Relaxed structures: Fm-3m Al(100) on Amm2 BaTiO3(100)

2 cells of Al(100) on 1 of BaTiO3(100), with [010] along [011]; the film is strained by +1.0% and +0.8% in the plane and −0.9% along its normal. The learned potential PET-MAD placed the film on the substrate, for up to three pairs of terminations. DFT then relaxed up to 6 Å on each side of the interface, with the rest of the substrate held and the rest of the film rigid, and the same atoms of each slab alone.

The strained slab of Fm-3m Al(100) alone (Al12), relaxed in r2SCAN+rVV10:
12
Lattice="4.0134 0 0 0.0106 4.0134 0 0 0 23.04" pbc="T T F"
Al 2.061 0.05 6.44
Al 0.06 2.057 6.44
Al 0.054 0.05 8.441
Al 2.066 2.057 8.441
Al 2.061 0.05 10.434
Al 0.059 2.057 10.434
Al 0.054 0.05 12.523
Al 2.066 2.057 12.523
Al 2.061 0.049 14.522
Al 0.06 2.056 14.522
Al 0.055 0.048 16.537
Al 2.067 2.055 16.537

The interface (Al12Ba5O15Ti5), relaxed in r2SCAN+rVV10:
37
Lattice="4.0134 0 0 0.0106 4.0134 0 0 0 44.8" pbc="T T F"
O 2.101 0.146 6.747
O 0.157 2.097 6.745
Ti 1.956 1.95 6.866
Ba 0.008 0.006 8.663
O 2.075 2.068 8.745
O 2.066 0.1 10.732
Ti 1.951 1.947 10.748
O 0.108 2.064 10.732
Ba 0.005 0.005 12.713
O 2.067 2.062 12.713
O 2.055 0.081 14.698
Ti 1.97 1.965 14.698
O 0.087 2.055 14.698
Ba 0.005 0.005 16.684
O 2.067 2.062 16.684
O 2.055 0.081 18.67
Ti 1.97 1.965 18.67
O 0.087 2.055 18.67
Ba 0.008 0.009 20.638
O 2.065 2.06 20.631
O 2.046 0.064 22.662
O 0.069 2.046 22.662
Ti 1.989 1.985 22.689
Ba 0.005 0.007 24.548
O 2.066 2.061 24.569
Al 2.002 0.001 28.066
Al 4.013 2.008 28.066
Al 4.009 0.002 30.068
Al 2.007 2.008 30.061
Al 2.002 0.002 32.054
Al 4.014 2.009 32.054
Al 4.009 0.002 34.143
Al 2.008 2.009 34.143
Al 2.003 0.001 36.141
Al 4.015 2.008 36.141
Al 4.011 0 38.157
Al 2.009 2.007 38.157
